Relaxed structures from a DFT study of these cases:
- the reaction O-H* + HfI4 → O-HfI3* + HI at a full inhibitor layer of bis(dimethylamino)dimethylsilane (bound by SiMe2(NMe2)2 + H* → SiC4H12N* + C2H7N; 2.1 per nm²), less one molecule per cell, on amorphous SiO2 with 4.1 OH per nm²
- HfI4 adsorbed on a full inhibitor layer of bis(dimethylamino)dimethylsilane (bound by SiMe2(NMe2)2 + H* → SiC4H12N* + C2H7N; 2.1 per nm²), less one molecule per cell, on amorphous SiO2 with 4.1 OH per nm²
- the reaction O-[C4H12NSi]* + HfI4 → O-HfI3* + [C4H12NSi]I at a full inhibitor layer of bis(dimethylamino)dimethylsilane (bound by SiMe2(NMe2)2 + H* → SiC4H12N* + C2H7N; 2.1 per nm²), less one molecule per cell, on amorphous SiO2 with 4.1 OH per nm²
- the reaction O-H* + HfI4 → O-HfI3* + HI at a full inhibitor layer of bis(dimethylamino)dimethylsilane (bound by SiMe2(NMe2)2 + H* → SiC4H12N* + C2H7N; 2.1 per nm²) on amorphous SiO2 with 4.1 OH per nm²
- HfI4 adsorbed on a full inhibitor layer of bis(dimethylamino)dimethylsilane (bound by SiMe2(NMe2)2 + H* → SiC4H12N* + C2H7N; 2.1 per nm²) on amorphous SiO2 with 4.1 OH per nm²
- the reaction O-[C4H12NSi]* + HfI4 → O-HfI3* + [C4H12NSi]I at a full inhibitor layer of bis(dimethylamino)dimethylsilane (bound by SiMe2(NMe2)2 + H* → SiC4H12N* + C2H7N; 2.1 per nm²) on amorphous SiO2 with 4.1 OH per nm²

They can include metastable forms and reference structures, such as a clean host or a free molecule. Learned potentials proposed many of the starting structures, and made any amorphous part.

A slab (C12H45HfI4N3O60Si32), relaxed in r2SCAN+rVV10 with the first 34 atoms held:
157
Lattice="12.0481 0 0 -0.1842 12.0409 0 0 0 30" pbc="T T F"
H 6.495 8.504 6
H 1.397 2.37 6.221
H 5.891 4.253 6.189
H 11.44 11.547 6.235
O 0.269 11.591 6.618
O 0.771 2.226 6.933
O 8.161 3.645 7.092
H 10.633 4.226 7.212
Si 6.606 3.958 7.436
Si 6.571 8.685 7.449
Si 0.771 0.764 7.654
O 7.192 10.182 7.744
H 2.94 4.14 7.884
Si 9.444 3.98 8.027
O 5.941 2.668 8.148
O 7.549 7.546 8.092
O 5.076 8.57 8.086
O 2.237 0.405 8.21
O 6.488 5.182 8.481
O 9.145 0.083 8.704
O 11.695 0.874 8.784
O 9.067 5.368 8.81
O 3.884 10.753 8.875
O 9.703 2.679 8.951
Si 7.654 6.183 8.968
Si 7.948 10.878 9.001
Si 3.326 0.06 9.346
Si 10.2 1.178 9.301
Si 4.285 9.267 9.312
O 8.806 9.659 9.647
O 2.968 8.441 9.835
O 6.863 11.426 10.101
O 5.329 9.28 10.562
O 2.308 11.819 10.685
Si 3.018 4.3 9.331
O 3.042 5.896 9.461
O 4.477 1.159 9.661
Si 5.366 2.512 9.664
O 4.38 3.736 9.995
O 1.796 3.621 10.157
O 7.309 6.454 10.519
Si 2.843 7.022 10.57
O 6.556 2.629 10.774
O 10.355 1.101 10.908
O 1.382 6.775 11.24
Si 9.179 9.472 11.217
O 10.662 10.022 11.446
O 11.751 3.259 11.603
O 4.11 7.041 11.6
Si 1.318 3.331 11.681
Si 7.092 11.501 11.705
O 9.071 3.166 11.801
O 8.998 7.962 11.751
Si 4.973 8.397 11.917
O 7.968 0.866 12.039
Si 10.477 2.337 11.964
Si 7.626 2.442 11.977
Si 7.664 7.058 11.967
Si 2.003 0.313 12.127
O 8.136 10.341 12.105
O 2.006 1.948 12.214
O 0.292 11.891 12.312
O 6.401 7.934 12.525
O 1.709 4.606 12.644
Si 1.148 6.143 12.723
Si 11.411 10.651 12.732
O 5.841 11.379 12.722
O 4.024 9.284 12.865
O 7.964 5.893 13.035
O 0.308 9.443 13.231
O 2.725 11.623 13.254
O 11.7 6.123 13.361
O 10.753 1.799 13.462
O 7.078 2.8 13.465
O 1.902 7.247 13.658
O 10.298 11.228 13.776
Si 3.376 10.304 13.946
Si 1.136 8.558 14.295
H 7.88 10.252 14.273
H 4.458 5.559 14.372
Si 5.927 11.348 14.38
Si 10.26 0.651 14.495
Si 8.533 5.764 14.544
O 9.215 4.285 14.745
O 8.712 1.035 14.791
Si 7.346 1.887 14.796
H 5.343 4.085 14.763
O 9.66 6.907 14.798
O 6.16 0.825 14.93
H 1.039 3.439 14.872
Si 11.245 6.612 14.873
O 2.32 9.483 14.857
O 7.134 10.399 14.865
O 4.542 10.765 14.943
C 4.788 4.915 15.197
H 5.397 8.055 15.236
H 9.998 4.285 15.324
O 0.019 7.95 15.298
O 7.378 5.923 15.628
H 2.489 6.393 15.64
H 3.905 4.508 15.679
O 11.058 0.612 15.881
H 1.697 0.482 15.963
C 1.091 3.274 15.951
H 8.003 3.569 15.963
O 11.496 5.476 15.981
O 7.269 2.922 16.09
H 10.127 9.442 16.052
H 0.298 2.569 16.213
H 2.05 2.811 16.168
Si 5.877 5.954 16.277
C 5.332 7.726 16.278
C 2.119 6.184 16.639
H 4.301 7.877 16.599
H 8.833 10.498 16.641
H 2.639 11.329 16.629
Si 0.8 4.889 16.793
H 5.981 8.393 16.847
N 0.606 10.833 16.834
C 1.675 11.821 16.783
C 9.831 10.115 16.858
H 1.754 7.116 17.078
Si 11.064 11.487 17.068
H 2.957 5.855 17.247
H 1.887 9.293 17.442
H 1.949 0.358 17.715
I 4.21 2.288 17.711
H 0.174 9.006 17.784
H 9.75 9.53 17.779
C 0.955 9.768 17.765
N 6.159 5.368 17.984
H 8.11 6.255 17.971
I 9.49 3.646 18.315
Hf 6.81 2.915 18.356
I 7.335 0.209 18.47
N 0.477 4.741 18.46
H 4.135 4.958 18.532
C 7.208 6.266 18.574
H 4.605 6.682 18.649
H 11.778 6.7 18.577
H 6.827 7.29 18.644
C 11.154 0.263 18.727
H 1.168 2.775 18.66
H 11.909 1.043 18.829
C 4.933 5.648 18.795
H 1.115 10.131 18.793
H 10.182 0.71 18.928
C 0.133 5.92 19.228
C 0.901 3.629 19.282
H 11.158 11.557 19.504
H 7.449 5.918 19.578
H 5.165 5.508 19.849
H 0.998 6.335 19.767
H 1.781 3.881 19.891
H 0.097 3.319 19.963
H 11.406 5.681 19.967
I 6.54 3.264 21.049

A slab (C12H45HfI4N3O60Si32), relaxed in r2SCAN+rVV10 with the first 34 atoms held:
157
Lattice="12.0481 0 0 -0.1842 12.0409 0 0 0 30" pbc="T T F"
H 6.495 8.504 6
H 1.397 2.37 6.221
H 5.891 4.253 6.189
H 11.44 11.547 6.236
O 0.269 11.591 6.618
O 0.771 2.226 6.933
O 8.161 3.645 7.092
H 10.633 4.226 7.212
Si 6.606 3.958 7.436
Si 6.571 8.685 7.449
Si 0.771 0.764 7.654
O 7.192 10.182 7.744
H 2.94 4.14 7.884
Si 9.444 3.98 8.027
O 5.941 2.668 8.148
O 7.549 7.546 8.092
O 5.076 8.57 8.086
O 2.237 0.405 8.21
O 6.488 5.182 8.481
O 9.145 0.083 8.704
O 11.695 0.874 8.784
O 9.067 5.368 8.81
O 3.884 10.753 8.875
O 9.703 2.679 8.951
Si 7.654 6.183 8.968
Si 7.948 10.878 9.001
Si 3.326 0.06 9.346
Si 10.2 1.178 9.301
Si 4.285 9.267 9.312
O 8.806 9.659 9.647
O 2.968 8.441 9.835
O 6.863 11.426 10.101
O 5.329 9.28 10.562
O 2.308 11.819 10.685
Si 3.005 4.294 9.334
O 3.01 5.89 9.463
O 4.473 1.162 9.661
Si 5.362 2.516 9.665
O 4.375 3.742 9.991
O 1.794 3.603 10.166
O 7.312 6.46 10.519
Si 2.853 7.021 10.573
O 6.537 2.633 10.79
O 10.344 1.098 10.905
Si 9.19 9.473 11.215
O 1.417 6.798 11.289
O 10.676 10.011 11.453
O 11.732 3.253 11.59
O 4.143 7.03 11.572
Si 1.298 3.314 11.686
O 9.01 7.966 11.742
Si 7.096 11.492 11.704
O 9.044 3.161 11.813
Si 4.983 8.393 11.913
O 7.957 0.86 12.026
Si 10.454 2.339 11.956
Si 7.601 2.432 12
Si 7.679 7.062 11.966
Si 2.003 0.296 12.132
O 8.154 10.346 12.108
O 1.984 1.93 12.227
O 0.306 11.847 12.327
O 6.412 7.941 12.525
O 1.687 4.582 12.656
Si 1.152 6.125 12.746
Si 11.435 10.603 12.749
O 5.846 11.341 12.722
O 4 9.247 12.866
O 8.002 5.912 13.033
O 0.322 9.378 13.237
O 11.672 6.173 13.293
O 2.731 11.603 13.257
O 10.741 1.773 13.437
O 7.039 2.742 13.49
H 4.825 5.893 13.614
O 1.915 7.164 13.755
O 10.351 11.185 13.821
Si 3.356 10.269 13.947
H 5.066 4.219 14.099
Si 1.133 8.497 14.327
H 7.869 10.207 14.31
C 4.728 5.198 14.449
Si 5.92 11.307 14.375
Si 10.254 0.633 14.468
Si 8.513 5.732 14.565
O 8.688 0.926 14.738
H 3.662 5.132 14.68
Si 7.354 1.845 14.837
O 9.199 4.284 14.756
Si 11.269 6.539 14.851
O 9.681 6.831 14.876
O 2.291 9.472 14.878
O 7.108 10.341 14.886
O 4.534 10.715 14.942
O 6.148 0.773 14.95
O 0.002 7.911 15.327
H 8.807 3.763 15.481
O 7.292 5.978 15.581
O 11.774 5.362 15.804
H 5.27 8.185 15.837
O 11.045 0.704 15.864
Si 5.695 5.782 15.91
H 1.611 0.762 15.96
O 7.467 2.762 16.15
H 10.253 9.499 16.14
H 4.12 3.326 16.243
H 2.626 11.592 16.446
H 6.749 3.432 16.465
C 5.133 7.408 16.595
H 1.609 3.236 16.718
H 8.912 10.527 16.66
C 1.899 0.071 16.753
H 4.084 7.418 16.898
C 9.923 10.195 16.913
H -0.009 2.626 16.993
N 0.656 11.145 16.994
N 5.68 4.466 17.093
H 2.321 6.127 17.059
Si 11.06 11.653 17.099
C 4.49 3.62 17.225
C 0.745 3.31 17.383
Si 0.155 5.06 17.376
H 5.738 7.7 17.457
H 1.967 9.59 17.505
H 2.151 0.663 17.648
H 4.749 2.708 17.773
H 3.684 4.124 17.772
H 9.069 4.316 17.812
C 1.535 6.228 17.813
H 9.496 6.8 17.83
H 1.234 7.275 17.82
H 9.843 9.642 17.853
C 1.082 10.1 17.905
H 0.292 9.356 18.026
H 7.081 5.465 18.311
I 6.234 11.776 18.298
H 1.057 2.971 18.373
C 6.22 4.803 18.413
N 10.865 5.28 18.429
H 10.313 3.254 18.482
H 11.051 7.376 18.451
C 9.863 4.241 18.57
C 10.287 6.605 18.573
C 10.83 0.47 18.701
H 9.813 0.871 18.684
H 1.966 5.988 18.788
H 11.517 1.284 18.937
H 6.549 3.894 18.926
H 1.345 10.484 18.904
H 5.47 5.301 19.041
H 10.698 11.788 19.521
H 9.384 4.305 19.555
H 9.846 6.727 19.57
I 3.934 8.729 20.364
Hf 4.898 11.212 20.516
I 3.106 0.943 20.813
I 6.55 11.386 22.596

A slab (C12H45HfI4N3O60Si32), relaxed in r2SCAN+rVV10 with the first 34 atoms held:
157
Lattice="12.0481 0 0 -0.1842 12.0409 0 0 0 30" pbc="T T F"
H 6.495 8.504 6
H 1.397 2.37 6.221
H 5.891 4.253 6.189
H 11.44 11.547 6.235
O 0.269 11.591 6.618
O 0.771 2.226 6.933
O 8.161 3.645 7.092
H 10.633 4.226 7.212
Si 6.606 3.958 7.436
Si 6.571 8.685 7.449
Si 0.771 0.764 7.654
O 7.192 10.182 7.744
H 2.94 4.14 7.884
Si 9.444 3.98 8.027
O 5.941 2.668 8.148
O 7.549 7.546 8.092
O 5.076 8.57 8.086
O 2.237 0.405 8.21
O 6.488 5.182 8.481
O 9.145 0.083 8.704
O 11.695 0.874 8.784
O 9.067 5.368 8.81
O 3.884 10.753 8.875
O 9.703 2.679 8.951
Si 7.654 6.183 8.968
Si 7.948 10.878 9.001
Si 3.326 0.06 9.346
Si 10.2 1.178 9.301
Si 4.285 9.267 9.312
O 8.806 9.659 9.647
O 2.968 8.441 9.835
O 6.863 11.426 10.101
O 5.329 9.28 10.562
O 2.308 11.819 10.685
Si 3.018 4.301 9.334
O 3.038 5.898 9.46
O 4.477 1.16 9.661
Si 5.367 2.512 9.663
O 4.382 3.738 9.995
O 1.801 3.626 10.169
O 7.302 6.455 10.518
Si 2.849 7.022 10.573
O 6.561 2.63 10.768
O 10.354 1.097 10.908
Si 9.18 9.468 11.218
O 1.398 6.775 11.261
O 10.666 10.011 11.453
O 11.751 3.256 11.6
O 4.121 7.04 11.596
Si 1.318 3.328 11.691
O 8.993 7.957 11.748
Si 7.091 11.499 11.704
O 9.076 3.164 11.802
Si 4.971 8.403 11.919
O 7.961 0.866 12.04
Si 10.48 2.333 11.965
Si 7.628 2.444 11.973
Si 7.654 7.06 11.965
Si 2.002 0.308 12.13
O 8.141 10.343 12.104
O 2.002 1.942 12.219
O 0.294 11.878 12.315
O 6.4 7.946 12.528
O 1.702 4.595 12.666
Si 1.159 6.137 12.74
Si 11.414 10.64 12.74
O 5.839 11.363 12.714
O 4.01 9.28 12.864
O 7.936 5.893 13.037
O 0.31 9.428 13.24
O 11.697 6.136 13.346
O 2.725 11.622 13.257
O 10.759 1.798 13.463
O 7.077 2.811 13.456
O 1.911 7.227 13.694
O 10.302 11.224 13.782
Si 3.374 10.303 13.95
H 4.658 5.714 14.183
Si 1.143 8.548 14.308
H 7.881 10.248 14.263
Si 5.93 11.345 14.372
Si 10.259 0.652 14.497
Si 8.491 5.827 14.557
H 5.363 4.174 14.682
O 9.641 6.962 14.741
O 8.712 1.046 14.785
Si 7.342 1.893 14.784
O 9.148 4.345 14.836
Si 11.217 6.635 14.841
O 6.159 0.827 14.901
O 2.319 9.485 14.865
O 7.141 10.402 14.86
O 4.548 10.761 14.94
C 4.822 5.047 15.041
O 0.018 7.943 15.307
H 5.4 8.188 15.291
H 9.963 4.376 15.372
H 3.854 4.716 15.4
O 7.348 6.071 15.635
H 2.312 6.068 15.708
O 11.048 0.619 15.887
H 8.007 3.575 15.944
O 11.399 5.478 15.945
H 1.256 3.068 16.013
H 1.621 0.627 16.129
O 7.265 2.93 16.074
H 10.116 9.448 16.076
Si 5.826 6.036 16.242
C 5.218 7.785 16.292
H 4.147 7.863 16.482
H 2.622 11.42 16.555
H 8.834 10.507 16.687
H 11.759 2.794 16.822
C 2.001 6.076 16.751
C 1.67 11.875 16.841
C 0.686 3.269 16.924
C 9.836 10.123 16.887
N 0.612 10.875 16.859
H 5.746 8.441 16.985
Si 0.478 5.088 17.124
H 1.852 7.112 17.063
Si 11.06 11.506 17.084
I 4.099 2.433 17.32
H 2.82 5.669 17.34
H 1.925 9.343 17.416
H 1.212 2.787 17.746
H 0.216 9.002 17.729
C 0.977 9.781 17.748
H 2.011 0.296 17.828
H 9.772 9.541 17.811
N 6.086 5.403 17.941
H 10.731 7.117 17.918
H 8.069 6.218 17.957
Hf 6.627 2.898 18.285
I 7.097 0.178 18.388
I 9.303 3.562 18.521
C 7.157 6.266 18.543
H 4.093 4.968 18.572
H 4.502 6.71 18.565
H 6.817 7.305 18.605
C 11.094 0.281 18.74
N 11.903 5.537 18.65
H 11.757 1.143 18.838
C 4.872 5.7 18.765
H 1.122 10.107 18.792
H 10.076 0.611 18.95
C 11.085 6.707 18.867
H 11.63 7.5 19.4
H 10.2 6.451 19.467
H 11.188 11.598 19.513
H 7.368 5.91 19.552
H 0.975 4.085 19.683
H 5.138 5.635 19.818
C 0.347 4.954 19.883
H 11.561 4.625 20.518
H 0.944 5.675 20.461
I 6.106 3.162 20.954

A slab (C12H45HfI4N3O60Si32), relaxed in r2SCAN+rVV10 with the first 34 atoms held:
157
Lattice="12.0481 0 0 -0.1842 12.0409 0 0 0 30" pbc="T T F"
H 6.495 8.504 6
H 1.397 2.37 6.221
H 5.891 4.253 6.189
H 11.44 11.547 6.235
O 0.269 11.591 6.618
O 0.771 2.226 6.933
O 8.161 3.645 7.092
H 10.633 4.226 7.212
Si 6.606 3.958 7.436
Si 6.571 8.685 7.449
Si 0.771 0.764 7.654
O 7.192 10.182 7.744
H 2.94 4.14 7.884
Si 9.444 3.98 8.027
O 5.941 2.668 8.148
O 7.549 7.546 8.092
O 5.076 8.57 8.086
O 2.237 0.405 8.21
O 6.488 5.182 8.481
O 9.145 0.083 8.704
O 11.695 0.874 8.784
O 9.067 5.368 8.81
O 3.884 10.753 8.875
O 9.703 2.679 8.951
Si 7.654 6.183 8.968
Si 7.948 10.878 9.001
Si 3.326 0.06 9.346
Si 10.2 1.178 9.301
Si 4.285 9.267 9.312
O 8.806 9.659 9.647
O 2.968 8.441 9.835
O 6.863 11.426 10.101
O 5.329 9.28 10.562
O 2.308 11.819 10.685
Si 3.007 4.295 9.334
O 3.006 5.892 9.467
O 4.474 1.162 9.661
Si 5.365 2.516 9.667
O 4.376 3.741 9.991
O 1.792 3.603 10.162
O 7.306 6.474 10.51
Si 2.842 7.022 10.578
O 6.547 2.632 10.788
O 10.346 1.102 10.909
Si 9.193 9.487 11.214
O 1.397 6.782 11.285
O 10.671 10.047 11.452
O 11.748 3.246 11.616
O 4.131 7.026 11.581
Si 1.316 3.314 11.688
O 9.018 7.976 11.737
Si 7.089 11.496 11.705
O 9.056 3.156 11.827
Si 4.984 8.385 11.91
Si 10.465 2.331 11.976
Si 7.603 2.442 12.008
Si 7.684 7.074 11.95
Si 2.016 0.303 12.134
O 7.944 0.864 12.054
O 8.15 10.35 12.105
O 2.013 1.937 12.225
O 0.309 11.883 12.343
O 6.417 7.938 12.522
O 1.722 4.583 12.652
O 5.838 11.33 12.713
Si 1.163 6.119 12.757
Si 11.422 10.645 12.752
O 4.011 9.251 12.854
O 8.024 5.899 12.985
O 0.314 9.417 13.221
O 2.754 11.612 13.248
O 11.719 6.08 13.403
O 10.746 1.78 13.467
O 7.039 2.79 13.491
O 1.915 7.205 13.717
O 10.32 11.219 13.814
Si 3.384 10.28 13.936
H 7.869 10.199 14.224
Si 1.137 8.539 14.3
Si 5.936 11.312 14.369
Si 10.234 0.651 14.508
Si 8.523 5.758 14.516
H 4.267 5.411 14.648
O 8.688 1.04 14.794
Si 7.305 1.884 14.837
O 9.178 4.297 14.783
O 9.676 6.867 14.817
O 2.318 9.476 14.848
O 6.131 0.788 14.905
Si 11.259 6.583 14.91
O 7.167 10.39 14.855
O 4.561 10.704 14.937
H 5.225 3.984 15.038
H 1.52 3.596 15.128
O 0.009 7.957 15.301
H 8.634 3.815 15.427
H 5.083 8.023 15.44
C 4.716 4.844 15.471
O 7.304 6.006 15.512
H 1.608 0.619 15.714
O 11.014 0.651 15.916
H 2.61 6.578 15.919
H 10.255 9.434 16.001
O 7.231 2.855 16.134
H 3.91 4.477 16.102
O 11.598 5.534 16.072
C 1.332 3.431 16.194
H 0.5 2.726 16.266
Si 5.912 5.955 16.341
H 2.674 11.601 16.39
C 5.336 7.713 16.459
H 2.216 2.954 16.611
C 1.686 12.033 16.567
H 10.296 3.504 16.714
H 8.939 10.409 16.669
H 6.13 8.385 16.79
C 9.961 10.066 16.837
N 0.702 10.977 16.754
Si 0.875 5.053 16.949
C 2.16 6.389 16.891
Si 11.124 11.498 17.048
H 4.451 7.881 17.071
H 1.718 7.32 17.25
H 2.108 9.531 17.326
H 1.968 0.642 17.45
H 2.955 6.127 17.59
H 8.421 6.014 17.719
H 9.946 9.45 17.742
C 1.192 9.991 17.709
H 0.45 9.203 17.857
N 6.409 5.329 17.983
Hf 6.844 2.823 18.091
I 7.308 0.105 18.302
I 9.757 3.377 18.256
C 7.594 6.141 18.41
H 7.327 7.202 18.447
I 4.188 2.371 18.463
H 11.458 6.781 18.514
N 0.371 4.915 18.586
H 4.394 5.21 18.672
H 1.431 10.43 18.691
C 11.215 0.151 18.77
H 11.889 0.998 18.914
H 1.219 3.041 18.985
C 5.332 5.679 18.959
H 5.206 6.764 19.007
H 10.21 0.451 19.065
C 11.888 6.091 19.246
H 7.902 5.827 19.407
C 0.9 3.94 19.514
H 11.349 11.404 19.459
H 0.605 6.633 19.821
H 5.604 5.314 19.949
H 11.087 5.809 19.943
H 1.761 4.319 20.083
H 0.13 3.648 20.241
I 7.468 3.243 20.842

A slab (C12H44HfI3N3O60Si32), relaxed in r2SCAN+rVV10 with the first 34 atoms held:
155
Lattice="12.0481 0 0 -0.1842 12.0409 0 0 0 30" pbc="T T F"
H 6.495 8.504 6
H 1.397 2.37 6.221
H 5.891 4.253 6.189
H 11.44 11.547 6.235
O 0.269 11.591 6.618
O 0.771 2.226 6.933
O 8.161 3.645 7.092
H 10.633 4.226 7.212
Si 6.606 3.958 7.436
Si 6.571 8.685 7.449
Si 0.771 0.764 7.654
O 7.192 10.182 7.744
H 2.94 4.14 7.884
Si 9.444 3.98 8.027
O 5.941 2.668 8.148
O 7.549 7.546 8.092
O 5.076 8.57 8.086
O 2.237 0.405 8.21
O 6.488 5.182 8.481
O 9.145 0.083 8.704
O 11.695 0.874 8.784
O 9.067 5.368 8.81
O 3.884 10.753 8.875
O 9.703 2.679 8.951
Si 7.654 6.183 8.968
Si 7.948 10.878 9.001
Si 3.326 0.06 9.346
Si 10.2 1.178 9.301
Si 4.285 9.267 9.312
O 8.806 9.659 9.647
O 2.968 8.441 9.835
O 6.863 11.426 10.101
O 5.329 9.28 10.562
O 2.308 11.819 10.685
Si 3.009 4.296 9.335
O 3.004 5.892 9.475
O 4.472 1.164 9.661
Si 5.366 2.516 9.669
O 4.38 3.745 9.989
O 1.801 3.604 10.172
O 7.278 6.494 10.493
Si 2.851 7.025 10.583
O 6.532 2.63 10.808
O 10.337 1.086 10.907
Si 9.188 9.48 11.214
O 1.41 6.801 11.301
O 10.676 10.01 11.455
O 11.734 3.248 11.582
O 4.136 7.032 11.588
Si 1.3 3.311 11.688
O 9.008 7.97 11.737
Si 7.085 11.498 11.706
O 9.05 3.153 11.79
Si 7.681 7.058 11.937
Si 4.992 8.389 11.921
Si 10.456 2.332 11.951
Si 7.6 2.45 12.021
Si 2.002 0.292 12.134
O 7.927 0.869 12.083
O 8.151 10.355 12.102
O 1.984 1.928 12.232
O 0.3 11.853 12.331
O 6.421 7.919 12.532
O 1.675 4.582 12.667
O 5.826 11.322 12.703
Si 1.142 6.128 12.756
Si 11.412 10.622 12.755
O 8.06 5.829 12.89
O 4.019 9.239 12.887
O 11.667 6.147 13.332
O 0.288 9.4 13.274
O 2.726 11.591 13.255
O 10.751 1.787 13.44
O 7.095 2.837 13.519
O 1.89 7.175 13.766
O 10.298 11.214 13.792
Si 3.373 10.274 13.958
H 7.855 10.215 14.229
Si 1.119 8.515 14.343
Si 8.527 5.633 14.423
Si 5.93 11.343 14.36
Si 10.261 0.654 14.484
O 9.26 4.197 14.617
H 4.166 5.22 14.742
O 8.733 1.047 14.837
O 9.602 6.808 14.822
O 6.178 0.829 14.858
Si 7.37 1.924 14.863
Si 11.201 6.577 14.854
O 2.304 9.464 14.878
O 7.143 10.399 14.853
O 4.546 10.753 14.941
H 5.015 3.746 15.199
H 10.042 4.197 15.187
H 1.579 3.437 15.283
O 7.213 5.782 15.307
O -0.025 7.907 15.332
H 5.079 7.872 15.459
C 4.615 4.682 15.586
O 11.123 0.649 15.837
O 11.497 5.391 15.905
H 1.76 0.563 16.024
H 10.196 9.473 16.132
H 0.396 2.551 16.248
O 7.227 2.798 16.223
H 2.434 6.417 16.193
C 1.213 3.273 16.302
H 3.82 4.45 16.291
Si 5.928 5.777 16.287
C 5.356 7.529 16.462
H 8.894 10.56 16.645
H 2.689 11.384 16.661
H 6.14 8.204 16.811
H 2.027 2.828 16.873
C 9.888 10.185 16.899
C 1.752 11.916 16.851
Si 0.61 4.875 16.982
N 0.656 10.964 16.962
C 1.922 6.189 17.128
H 4.48 7.651 17.1
Si 11.095 11.586 17.077
H 8.705 5.09 17.378
H 1.491 7.114 17.514
H 1.896 9.378 17.531
H 8.083 6.741 17.588
H 2.086 0.468 17.768
H 2.671 5.847 17.85
H 9.788 9.649 17.848
N 6.619 5.192 17.883
H 0.184 9.154 17.923
C 0.992 9.888 17.881
C 8.023 5.712 17.959
Hf 6.707 2.77 18.089
I 6.812 0.011 18.269
H 10.824 6.523 18.301
N 11.855 4.697 18.495
C 10.97 0.482 18.646
H 11.481 1.445 18.649
H 9.903 0.675 18.776
I 4.104 2.806 18.932
H 4.805 5.687 18.89
H 1.193 10.244 18.905
H 8.344 5.693 18.996
C 5.875 5.846 19
H 6.08 6.92 19.011
H 0.882 2.984 19.068
C 11.275 5.897 19.076
C 0.393 3.848 19.519
H 11.124 11.957 19.518
H -0.03 6.505 19.615
H 10.492 5.625 19.791
H 6.191 5.417 19.953
H 1.144 4.38 20.124
I 8.414 3.097 20.204
H 11.665 3.48 20.198

A slab (C12H45N3O60Si32), relaxed in r2SCAN+rVV10 with the first 34 atoms held:
152
Lattice="12.0481 0 0 -0.1842 12.0409 0 0 0 27.5" pbc="T T F"
H 6.495 8.504 6
H 1.397 2.37 6.221
H 5.891 4.253 6.189
H 11.44 11.547 6.235
O 0.269 11.591 6.618
O 0.771 2.226 6.933
O 8.161 3.645 7.092
H 10.633 4.226 7.212
Si 6.606 3.958 7.436
Si 6.571 8.685 7.449
Si 0.771 0.764 7.654
O 7.192 10.182 7.743
H 2.94 4.14 7.884
Si 9.444 3.98 8.027
O 5.941 2.668 8.148
O 7.549 7.546 8.092
O 5.076 8.57 8.086
O 2.237 0.405 8.21
O 6.488 5.182 8.481
O 9.145 0.083 8.704
O 11.695 0.874 8.784
O 9.067 5.368 8.81
O 3.884 10.753 8.875
O 9.703 2.679 8.951
Si 7.654 6.183 8.968
Si 7.948 10.878 9
Si 3.326 0.06 9.347
Si 10.2 1.178 9.301
Si 4.285 9.267 9.312
O 8.806 9.659 9.647
O 2.968 8.441 9.835
O 6.863 11.426 10.101
O 5.329 9.28 10.562
O 2.308 11.819 10.685
Si 3.006 4.294 9.333
O 3.02 5.891 9.464
O 4.475 1.161 9.662
Si 5.364 2.515 9.666
O 4.373 3.738 9.991
O 1.791 3.608 10.165
O 7.299 6.47 10.513
Si 2.858 7.021 10.574
O 6.538 2.641 10.791
O 10.356 1.101 10.903
Si 9.189 9.472 11.214
O 1.422 6.788 11.291
O 10.679 10.002 11.447
O 11.737 3.258 11.605
O 4.141 7.037 11.583
Si 1.303 3.313 11.686
O 9.005 7.964 11.738
Si 7.1 11.493 11.707
O 9.051 3.16 11.821
Si 4.98 8.402 11.918
O 7.971 0.862 11.996
Si 10.46 2.336 11.962
Si 7.606 2.43 11.997
Si 7.668 7.07 11.958
Si 2.008 0.297 12.131
O 8.16 10.348 12.11
O 1.988 1.929 12.223
O 0.314 11.837 12.319
O 6.41 7.955 12.526
O 1.712 4.573 12.659
Si 1.176 6.114 12.749
Si 11.454 10.584 12.736
O 5.864 11.358 12.748
O 4.001 9.261 12.873
O 7.976 5.909 13.014
O 0.349 9.355 13.202
O 11.706 6.151 13.316
O 2.735 11.615 13.264
O 10.753 1.752 13.436
O 7.042 2.715 13.492
H 4.766 5.982 13.803
O 1.951 7.155 13.75
O 10.394 11.158 13.834
Si 3.361 10.284 13.957
H 5.092 4.295 14.181
Si 1.158 8.485 14.304
H 7.856 10.18 14.321
Si 5.929 11.306 14.405
Si 10.266 0.606 14.462
Si 8.527 5.749 14.532
C 4.734 5.239 14.601
O 8.687 0.864 14.685
O 9.228 4.306 14.692
Si 7.383 1.82 14.834
O 9.678 6.875 14.81
H 3.684 5.115 14.876
Si 11.257 6.559 14.852
O 2.279 9.49 14.878
O 7.1 10.313 14.904
O 6.169 0.764 15.002
O 4.53 10.728 14.957
O 0.031 7.909 15.311
H 8.883 3.774 15.431
H 1.97 3.437 15.527
O 7.34 5.997 15.583
O 11.019 0.718 15.874
O 11.633 5.4 15.876
H 0.51 2.556 16.002
Si 5.778 5.782 16.027
O 7.578 2.743 16.131
H 5.229 8.17 16.073
H 1.213 11.898 16.213
H 10.798 9.69 16.305
C 1.3 3.219 16.365
H 4.258 3.308 16.411
H 6.881 3.431 16.467
H 2.524 6.186 16.609
H 9.128 10.199 16.567
C 5.27 7.375 16.823
Si 0.548 4.774 17.044
C 10.137 10.224 16.988
H 1.864 2.663 17.117
N 5.874 4.431 17.163
H 4.297 7.324 17.313
C 1.374 11.703 17.274
Si 10.693 11.967 17.329
C 4.723 3.55 17.365
H 1.623 10.638 17.394
C 1.857 6.031 17.461
H 2.435 0.242 17.587
H 9.823 5.323 17.581
H 6.013 7.678 17.563
H 1.393 6.991 17.703
H 8.741 1.021 17.808
H 5.058 2.614 17.824
H 10.11 9.659 17.925
N 0.389 0.054 18.042
H 3.964 3.999 18.018
H 9.625 3.659 18.143
H 7.395 5.392 18.255
H 2.468 5.731 18.315
C 9.607 0.74 18.415
N 11.569 4.512 18.394
C 10.127 4.615 18.352
C 6.553 4.721 18.429
H 9.975 1.642 18.902
H 6.942 3.795 18.864
H 9.257 0.051 19.187
H 5.876 5.188 19.155
H 9.748 4.985 19.315
H 11.822 2.691 19.475
C 0.034 3.758 19.519
C 0.387 11.894 19.464
H 1.125 3.821 19.556
H 0.603 10.844 19.719
H 1.411 0.456 19.832
H 11.728 0.156 20.015
H 11.701 4.163 20.465
